Relaxed surfaces of MnPO4H3 (Cc)

Miller indices refer to the conventional cell with roughly a = 4.8 Å, b = 13.0 Å, c = 5.8 Å, beta = 94.0°. A slab's termination, or an adsorbate's site, needn't be the most stable one. Unless it was free, the lattice is the bulk crystal's, which may come from another functional.

A (010) slab (12 H, 4 Mn, 16 O and 4 P atoms), relaxed in r2SCAN+rVV10+U:
36
Lattice="4.8879 0 0 -0.2512 5.7633 0 0 0 26.9948" pbc="T T F"
H 2.724 5.648 7.133
O 0.76 2.811 8.422
H 0.325 3.678 8.368
H 0.05 2.143 8.47
P 2.485 5.68 8.513
O 0.992 5.644 8.735
O 3.416 1.183 9.078
O 3.226 4.478 9.141
Mn 2.314 2.762 9.978
Mn 4.628 5.65 10.454
O 0.908 1.599 11.296
O 0.847 4.073 11.359
O 3.564 2.767 11.692
P 0.168 2.803 11.924
H 2.353 5.032 11.955
O 3.071 5.691 12.003
H 2.903 0.799 12.098
H 0.407 2.771 13.303
H 0.271 5.644 13.691
H 2.769 3.669 14.897
H 2.469 2.139 15.04
O 3.187 2.798 14.992
P 0.032 5.674 15.071
O 3.428 5.636 15.303
O 0.962 1.179 15.636
O 0.773 4.468 15.698
Mn 4.744 2.756 16.541
Mn 2.178 5.631 17.017
O 3.342 1.583 17.853
O 3.281 4.052 17.917
O 1.107 2.749 18.26
P 2.601 2.785 18.482
H -0.086 5.012 18.525
H 0.441 0.783 18.627
O 0.624 5.679 18.573
H 2.84 2.753 19.861
